Relaxed structures from a DFT study of the reaction ZnEt2 → ZnEt* + Et* (dissociative adsorption) on bare W(110)

They can include metastable forms and reference structures, such as a clean host or a free molecule. Learned potentials proposed many of the starting structures, and made any amorphous part.

A slab (C4H10W64Zn), relaxed in r2SCAN+rVV10 with the first 32 atoms held:
79
Lattice="10.9511 0 0 -3.6504 10.3248 0 0 0 25" pbc="T T F"
W 0.913 1.291 6
W 3.65 1.291 6
W 6.388 1.291 6
W 9.126 1.291 6
W 0 3.872 6
W 2.738 3.872 6
W 5.475 3.872 6
W 8.213 3.872 6
W -0.913 6.453 6
W 1.825 6.453 6
W 4.563 6.453 6
W 7.301 6.453 6
W -1.825 9.034 6
W 0.913 9.034 6
W 3.65 9.034 6
W 6.388 9.034 6
W 0 0 8.235
W 2.738 0 8.235
W 5.476 0 8.235
W 8.213 0 8.235
W -0.913 2.581 8.235
W 1.825 2.581 8.235
W 4.563 2.581 8.235
W 7.301 2.581 8.235
W -1.825 5.162 8.235
W 0.913 5.162 8.235
W 3.65 5.162 8.235
W 6.388 5.162 8.235
W -2.738 7.744 8.235
W 0 7.744 8.235
W 2.738 7.744 8.235
W 5.475 7.744 8.235
W 0.907 1.294 10.477
W 3.644 1.281 10.465
W 6.388 1.289 10.477
W 9.123 1.295 10.472
W -0.007 3.877 10.478
W 2.736 3.871 10.474
W 5.467 3.866 10.476
W 8.197 3.886 10.494
W 1.832 6.449 10.476
W 4.58 6.441 10.491
W -0.905 6.45 10.477
W 7.308 6.455 10.471
W -1.825 9.038 10.478
W 0.917 9.028 10.481
W 3.652 9.031 10.476
W 6.384 9.04 10.47
W 2.738 0.003 12.635
W 8.209 0.004 12.642
W 10.946 0.011 12.641
W 4.539 2.543 12.643
W 1.811 2.585 12.634
W 7.294 2.561 12.628
W 10.029 2.572 12.636
W 0.929 5.165 12.636
W 2.748 7.733 12.645
W -2.726 7.778 12.594
W 0.016 7.75 12.638
W 5.48 7.772 12.627
W 1.829 10.308 12.64
W -1.801 5.172 12.673
W 3.659 5.157 12.652
W 6.406 5.182 12.802
Zn 5.358 3.778 14.738
H -1.909 5.65 14.773
C 6.863 5.416 15.079
H 6.66 6.49 15.155
H 8.54 4.057 15.446
C 8.312 5.124 15.449
H 4.013 1.905 15.875
H 6.258 5.04 15.942
H 6.415 1.138 16.026
C 4.798 2.583 16.213
H 8.598 5.538 16.423
C 5.989 1.814 16.774
H 4.348 3.248 16.959
H 6.794 2.477 17.104
H 5.701 1.204 17.637

A slab (C4H10W64Zn), relaxed in r2SCAN+rVV10 with the first 32 atoms held:
79
Lattice="10.9511 0 0 -3.6504 10.3248 0 0 0 25" pbc="T T F"
W 0.913 1.291 6
W 3.65 1.291 6
W 6.388 1.291 6
W 9.126 1.291 6
W 0 3.872 6
W 2.738 3.872 6
W 5.475 3.872 6
W 8.213 3.872 6
W -0.913 6.453 6
W 1.825 6.453 6
W 4.563 6.453 6
W 7.301 6.453 6
W -1.825 9.034 6
W 0.913 9.034 6
W 3.65 9.034 6
W 6.388 9.034 6
W 0 0 8.235
W 2.738 0 8.235
W 5.476 0 8.235
W 8.213 0 8.235
W -0.913 2.581 8.235
W 1.825 2.581 8.235
W 4.563 2.581 8.235
W 7.301 2.581 8.235
W -1.825 5.162 8.235
W 0.913 5.162 8.235
W 3.65 5.162 8.235
W 6.388 5.162 8.235
W -2.738 7.744 8.235
W 0 7.744 8.235
W 2.738 7.744 8.235
W 5.475 7.744 8.235
W 0.905 1.293 10.471
W 3.651 1.285 10.472
W 6.369 1.302 10.495
W 9.12 1.292 10.473
W 0.004 3.871 10.478
W 2.755 3.86 10.492
W 5.48 3.883 10.471
W 8.216 3.871 10.476
W 1.831 6.448 10.476
W -0.906 6.451 10.48
W 4.562 6.456 10.472
W 7.308 6.463 10.463
W -1.828 9.033 10.479
W 0.918 9.028 10.476
W 3.643 9.04 10.479
W 6.383 9.039 10.478
W 8.217 0.012 12.638
W 1.797 2.569 12.629
W 7.314 2.6 12.637
W 10.035 2.582 12.642
W -1.814 5.161 12.643
W 0.923 5.158 12.646
W 6.407 5.192 12.625
W -0.002 7.726 12.638
W 2.739 7.728 12.635
W 8.206 7.735 12.636
W 5.466 7.751 12.637
W -0.942 10.299 12.591
W 7.286 10.324 12.641
W 3.66 5.157 12.656
W 1.824 10.298 12.671
W 4.553 2.56 12.808
Zn 5.57 4.021 14.787
H 1.415 10.237 14.795
C 4.418 2.021 15.045
H 3.344 1.798 15.099
C 5.222 0.798 15.468
H 6.293 0.999 15.516
H 4.506 2.748 15.884
H 8.111 5.677 15.887
H 6.766 6.804 15.928
H 4.899 0.388 16.432
C 7.2 5.938 16.435
C 6.225 4.771 16.493
H 6.674 3.918 17.017
H 5.322 5.048 17.049
H 7.503 6.26 17.437

A slab (C4H10W64Zn), relaxed in r2SCAN+rVV10 with the first 32 atoms held:
79
Lattice="10.9511 0 0 -3.6504 10.3248 0 0 0 25" pbc="T T F"
W 0.913 1.291 6
W 3.65 1.291 6
W 6.388 1.291 6
W 9.126 1.291 6
W 0 3.872 6
W 2.738 3.872 6
W 5.475 3.872 6
W 8.213 3.872 6
W -0.913 6.453 6
W 1.825 6.453 6
W 4.563 6.453 6
W 7.301 6.453 6
W -1.825 9.034 6
W 0.913 9.034 6
W 3.65 9.034 6
W 6.388 9.034 6
W 0 0 8.235
W 2.738 0 8.235
W 5.476 0 8.235
W 8.213 0 8.235
W -0.913 2.581 8.235
W 1.825 2.581 8.235
W 4.563 2.581 8.235
W 7.301 2.581 8.235
W -1.825 5.162 8.235
W 0.913 5.162 8.235
W 3.65 5.162 8.235
W 6.388 5.162 8.235
W -2.738 7.744 8.235
W 0 7.744 8.235
W 2.738 7.744 8.235
W 5.475 7.744 8.235
W 0.906 1.293 10.471
W 3.65 1.284 10.471
W 6.37 1.301 10.493
W 9.121 1.292 10.472
W 0.003 3.871 10.476
W 2.755 3.86 10.491
W 5.478 3.882 10.476
W 8.214 3.872 10.477
W 1.831 6.448 10.475
W -0.906 6.452 10.48
W 4.563 6.455 10.474
W 7.307 6.462 10.465
W -1.828 9.033 10.478
W 0.918 9.028 10.476
W 3.644 9.04 10.478
W 6.383 9.039 10.477
W 8.218 0.013 12.636
W 10.939 0.001 12.641
W 1.799 2.568 12.628
W 7.318 2.596 12.628
W 10.034 2.584 12.642
W -1.809 5.164 12.64
W 0.924 5.157 12.645
W 6.413 5.198 12.644
W -0.001 7.726 12.638
W 2.74 7.727 12.635
W 8.211 7.741 12.635
W 5.467 7.755 12.633
W -0.94 10.301 12.595
W 3.656 5.157 12.652
W 1.824 10.299 12.669
W 4.55 2.558 12.802
Zn 5.528 4.013 14.74
H 1.381 10.253 14.795
C 4.482 2.053 15.082
H 3.404 1.871 15.151
C 5.257 0.799 15.468
H 6.336 0.956 15.471
H 6.771 5.97 15.848
H 4.614 2.757 15.942
H 8.388 4.032 16.027
C 6.442 4.991 16.199
H 4.96 0.397 16.444
C 7.605 4.191 16.774
H 5.657 5.166 16.943
H 7.296 3.204 17.13
H 8.065 4.708 17.624

A slab (C4H10W64Zn), relaxed in r2SCAN+rVV10 with the first 32 atoms held:
79
Lattice="10.9511 0 0 -3.6504 10.3248 0 0 0 25" pbc="T T F"
W 0.913 1.291 6
W 3.65 1.291 6
W 6.388 1.291 6
W 9.126 1.291 6
W 0 3.872 6
W 2.738 3.872 6
W 5.476 3.872 6
W 8.213 3.872 6
W -0.913 6.453 6
W 1.825 6.453 6
W 4.563 6.453 6
W 7.301 6.453 6
W -1.825 9.034 6
W 0.913 9.034 6
W 3.65 9.034 6
W 6.388 9.034 6
W 0 0 8.235
W 2.738 0 8.235
W 5.476 0 8.235
W 8.213 0 8.235
W -0.913 2.581 8.235
W 1.825 2.581 8.235
W 4.563 2.581 8.235
W 7.301 2.581 8.235
W -1.825 5.162 8.235
W 0.913 5.162 8.235
W 3.65 5.162 8.235
W 6.388 5.162 8.235
W -2.738 7.744 8.235
W 0 7.744 8.235
W 2.738 7.744 8.235
W 5.476 7.744 8.235
W 0.929 1.279 10.49
W 3.653 1.301 10.475
W 6.389 1.291 10.477
W 9.129 1.29 10.476
W 0.006 3.867 10.475
W 2.738 3.874 10.474
W 5.482 3.881 10.465
W 8.22 3.87 10.48
W -0.907 6.447 10.476
W 1.819 6.458 10.477
W 4.559 6.458 10.477
W 7.298 6.451 10.478
W -1.825 9.027 10.47
W 0.894 9.045 10.493
W 3.645 9.035 10.472
W 6.381 9.036 10.47
W 5.492 0.015 12.628
W 8.208 0.004 12.642
W -0.901 2.576 12.645
W 4.589 2.617 12.644
W 7.317 2.584 12.64
W 0.916 5.146 12.635
W 9.126 5.145 12.638
W 3.642 5.175 12.633
W 6.386 5.16 12.635
W 5.465 7.742 12.64
W 8.187 7.72 12.595
W 2.743 7.756 12.635
W 7.274 10.312 12.627
W 1.832 2.576 12.652
W -0.001 7.718 12.67
W -0.926 10.3 12.801
Zn 3.689 1.437 14.741
H -0.414 7.671 14.797
H -2.066 9.594 15.144
C -0.99 9.791 15.079
C -0.199 8.548 15.466
H 0.878 8.719 15.469
H 2.78 0.173 15.938
H 5.007 3.337 15.863
H 6.507 1.305 16.066
C 4.619 2.379 16.212
H -0.491 8.143 16.443
C 5.727 1.516 16.805
H 3.834 2.6 16.944
H 5.355 0.552 17.165
H 6.211 2.012 17.654

A slab (C4H10W64Zn), relaxed in r2SCAN+rVV10 with the first 32 atoms held:
79
Lattice="10.9511 0 0 -3.6504 10.3248 0 0 0 25" pbc="T T F"
W 0.913 1.291 6
W 3.65 1.291 6
W 6.388 1.291 6
W 9.126 1.291 6
W 0 3.872 6
W 2.738 3.872 6
W 5.475 3.872 6
W 8.213 3.872 6
W -0.913 6.453 6
W 1.825 6.453 6
W 4.563 6.453 6
W 7.301 6.453 6
W -1.825 9.034 6
W 0.913 9.034 6
W 3.65 9.034 6
W 6.388 9.034 6
W 0 0 8.235
W 2.738 0 8.235
W 5.476 0 8.235
W 8.213 0 8.235
W -0.913 2.581 8.235
W 1.825 2.581 8.235
W 4.563 2.581 8.235
W 7.301 2.581 8.235
W -1.825 5.162 8.235
W 0.913 5.162 8.235
W 3.65 5.162 8.235
W 6.388 5.162 8.235
W -2.738 7.744 8.235
W 0 7.744 8.235
W 2.738 7.744 8.235
W 5.475 7.744 8.235
W 0.913 1.283 10.473
W 3.651 1.29 10.483
W 6.398 1.289 10.469
W 9.129 1.292 10.483
W 0.007 3.866 10.483
W 2.735 3.875 10.483
W 5.472 3.883 10.474
W 8.218 3.875 10.472
W 1.835 6.448 10.487
W -0.913 6.452 10.472
W 4.565 6.455 10.478
W 7.302 6.452 10.479
W -1.829 9.032 10.471
W 0.912 9.028 10.472
W 3.647 9.035 10.48
W 6.384 9.033 10.485
W 0 0.01 12.647
W 4.62 2.567 12.626
W 7.311 2.574 12.641
W 10.035 2.585 12.627
W -1.815 5.163 12.643
W 0.877 5.203 12.647
W 6.394 5.151 12.619
W 0.011 7.749 12.648
W 5.477 7.735 12.638
W -2.732 7.754 12.633
W 2.737 7.768 12.636
W -0.928 10.318 12.645
W 4.562 10.314 12.646
W 1.867 2.568 12.697
W 3.635 5.151 12.746
W 1.82 10.321 12.671
C 2.098 4.327 14.366
H 1.89 3.246 14.668
H 1.167 4.865 14.723
H 4.233 5.137 14.664
Zn 3.956 1.071 14.791
C 3.269 4.813 15.213
H 3.66 4.015 15.846
H 3.001 5.687 15.805
C 3.775 1.287 16.735
H 1.638 0.861 16.869
H 2.01 2.576 16.871
H 4.49 2.046 17.07
H 4.122 0.336 17.154
C 2.362 1.6 17.22
H 2.302 1.62 18.314

A slab (C4H10W64Zn), relaxed in r2SCAN+rVV10 with the first 32 atoms held:
79
Lattice="10.9511 0 0 -3.6504 10.3248 0 0 0 25" pbc="T T F"
W 0.913 1.291 6
W 3.65 1.291 6
W 6.388 1.291 6
W 9.126 1.291 6
W 0 3.872 6
W 2.738 3.872 6
W 5.475 3.872 6
W 8.213 3.872 6
W -0.913 6.453 6
W 1.825 6.453 6
W 4.563 6.453 6
W 7.301 6.453 6
W -1.825 9.034 6
W 0.913 9.034 6
W 3.65 9.034 6
W 6.388 9.034 6
W 0 0 8.235
W 2.738 0 8.235
W 5.476 0 8.235
W 8.213 0 8.235
W -0.913 2.581 8.235
W 1.825 2.581 8.235
W 4.563 2.581 8.235
W 7.301 2.581 8.235
W -1.825 5.162 8.235
W 0.913 5.162 8.235
W 3.65 5.162 8.235
W 6.388 5.162 8.235
W -2.738 7.744 8.235
W 0 7.744 8.235
W 2.738 7.744 8.235
W 5.475 7.744 8.235
W 0.914 1.283 10.475
W 3.649 1.291 10.482
W 6.399 1.289 10.468
W 9.13 1.291 10.484
W 0.007 3.865 10.484
W 2.734 3.875 10.484
W 5.471 3.883 10.475
W 8.218 3.875 10.473
W 1.835 6.448 10.487
W -0.913 6.452 10.472
W 4.565 6.455 10.479
W 7.302 6.451 10.479
W -1.83 9.031 10.471
W 0.911 9.029 10.473
W 3.648 9.034 10.48
W 6.384 9.033 10.486
W 0.001 0.011 12.648
W 4.617 2.569 12.62
W 7.309 2.573 12.64
W 10.035 2.584 12.628
W -1.816 5.163 12.643
W 0.876 5.202 12.647
W 6.393 5.152 12.62
W 0.011 7.75 12.648
W 5.477 7.736 12.639
W -2.731 7.755 12.633
W 2.738 7.766 12.636
W 4.56 10.315 12.647
W 1.867 2.567 12.704
W 3.634 5.151 12.749
W -0.926 10.32 12.651
W 1.82 10.318 12.665
C 2.091 4.337 14.374
H 1.887 3.257 14.681
H 1.16 4.876 14.728
H 4.241 5.11 14.665
Zn 3.956 1.067 14.783
C 3.261 4.835 15.215
H 3.002 5.735 15.771
H 3.63 4.055 15.882
H 5.685 3.007 16.491
C 4.167 1.441 16.7
H 6.347 1.401 16.695
H 3.348 2.079 17.048
C 5.531 2.056 17.011
H 4.047 0.481 17.213
H 5.66 2.247 18.082

A slab (C4H10W64Zn), relaxed in r2SCAN+rVV10 with the first 32 atoms held:
79
Lattice="10.9511 0 0 -3.6504 10.3248 0 0 0 25" pbc="T T F"
W 0.913 1.291 6
W 3.65 1.291 6
W 6.388 1.291 6
W 9.126 1.291 6
W 0 3.872 6
W 2.738 3.872 6
W 5.475 3.872 6
W 8.213 3.872 6
W -0.913 6.453 6
W 1.825 6.453 6
W 4.563 6.453 6
W 7.301 6.453 6
W -1.825 9.034 6
W 0.913 9.034 6
W 3.65 9.034 6
W 6.388 9.034 6
W 0 0 8.235
W 2.738 0 8.235
W 5.476 0 8.235
W 8.213 0 8.235
W -0.913 2.581 8.235
W 1.825 2.581 8.235
W 4.563 2.581 8.235
W 7.301 2.581 8.235
W -1.825 5.162 8.235
W 0.913 5.162 8.235
W 3.65 5.162 8.235
W 6.388 5.162 8.235
W -2.738 7.744 8.235
W 0 7.744 8.235
W 2.738 7.744 8.235
W 5.475 7.744 8.235
W 0.913 1.284 10.472
W 3.65 1.29 10.484
W 6.399 1.289 10.469
W 9.129 1.291 10.483
W 0.007 3.866 10.484
W 2.735 3.875 10.484
W 5.472 3.883 10.474
W 8.218 3.875 10.473
W 1.835 6.447 10.488
W -0.913 6.452 10.473
W 4.565 6.455 10.478
W 7.302 6.451 10.479
W -1.829 9.032 10.472
W 0.912 9.028 10.473
W 3.648 9.034 10.481
W 6.384 9.033 10.485
W -0.001 0.009 12.647
W 4.62 2.568 12.624
W 7.31 2.574 12.64
W 10.036 2.583 12.627
W -1.816 5.163 12.643
W 0.877 5.203 12.649
W 6.394 5.151 12.62
W 0.011 7.748 12.65
W 5.478 7.734 12.639
W -2.733 7.754 12.634
W 2.738 7.766 12.638
W -0.93 10.318 12.645
W 4.56 10.314 12.646
W 1.866 2.567 12.699
W 3.634 5.152 12.747
W 1.82 10.318 12.668
C 2.096 4.327 14.372
H 1.888 3.248 14.675
H 1.166 4.868 14.727
H 4.238 5.12 14.664
Zn 3.96 1.072 14.781
C 3.268 4.816 15.215
H 3.005 5.701 15.793
H 3.651 4.024 15.861
C 3.86 1.272 16.731
H 2.904 1.742 16.989
H 4.656 1.953 17.049
H -0.439 9.548 17.111
H 1.303 9.764 17.178
C 0.349 10.239 17.42
H 3.947 0.004 18.511

A slab (C4H10W64Zn), relaxed in r2SCAN+rVV10 with the first 32 atoms held:
79
Lattice="10.9511 0 0 -3.6504 10.3248 0 0 0 25" pbc="T T F"
W 0.913 1.291 6
W 3.65 1.291 6
W 6.388 1.291 6
W 9.126 1.291 6
W 0 3.872 6
W 2.738 3.872 6
W 5.476 3.872 6
W 8.213 3.872 6
W -0.913 6.453 6
W 1.825 6.453 6
W 4.563 6.453 6
W 7.301 6.453 6
W -1.825 9.034 6
W 0.913 9.034 6
W 3.65 9.034 6
W 6.388 9.034 6
W 0 0 8.235
W 2.738 0 8.235
W 5.476 0 8.235
W 8.213 0 8.235
W -0.913 2.581 8.235
W 1.825 2.581 8.235
W 4.563 2.581 8.235
W 7.301 2.581 8.235
W -1.825 5.162 8.235
W 0.913 5.162 8.235
W 3.65 5.162 8.235
W 6.388 5.162 8.235
W -2.738 7.744 8.235
W 0 7.744 8.235
W 2.738 7.744 8.235
W 5.476 7.744 8.235
W 0.901 1.289 10.473
W 3.641 1.298 10.483
W 6.378 1.294 10.47
W 9.127 1.285 10.472
W 0.006 3.868 10.476
W 2.745 3.867 10.483
W 5.464 3.879 10.481
W 8.213 3.867 10.476
W -0.913 6.458 10.471
W 1.831 6.456 10.478
W 4.565 6.461 10.472
W 7.298 6.453 10.48
W -1.826 9.036 10.481
W 0.915 9.036 10.476
W 3.652 9.033 10.475
W 6.389 9.034 10.483
W 0.004 0.021 12.641
W 8.218 0.002 12.632
W 7.297 2.578 12.621
W -1.822 5.19 12.65
W 0.868 5.191 12.631
W 6.41 5.167 12.642
W -0.015 7.744 12.641
W 2.732 7.721 12.644
W 5.463 7.736 12.639
W 8.202 7.75 12.648
W -0.911 10.31 12.632
W 1.821 10.308 12.613
W -0.899 2.607 12.674
W 1.817 2.595 12.672
W 4.559 2.58 12.725
W 3.633 5.16 12.671
C 3.323 3.456 14.403
H 5.159 2.146 14.639
H 2.285 3.112 14.698
H 3.305 4.546 14.704
Zn 8.532 3.632 14.791
C 4.356 2.716 15.239
H 3.906 1.928 15.842
H 4.955 3.395 15.846
H 6.361 5.327 16.145
C 7.943 3.895 16.644
H 7.873 6.075 16.603
C 7.218 5.228 16.821
H 7.297 3.05 16.908
H 8.819 3.833 17.296
H 6.842 5.359 17.842
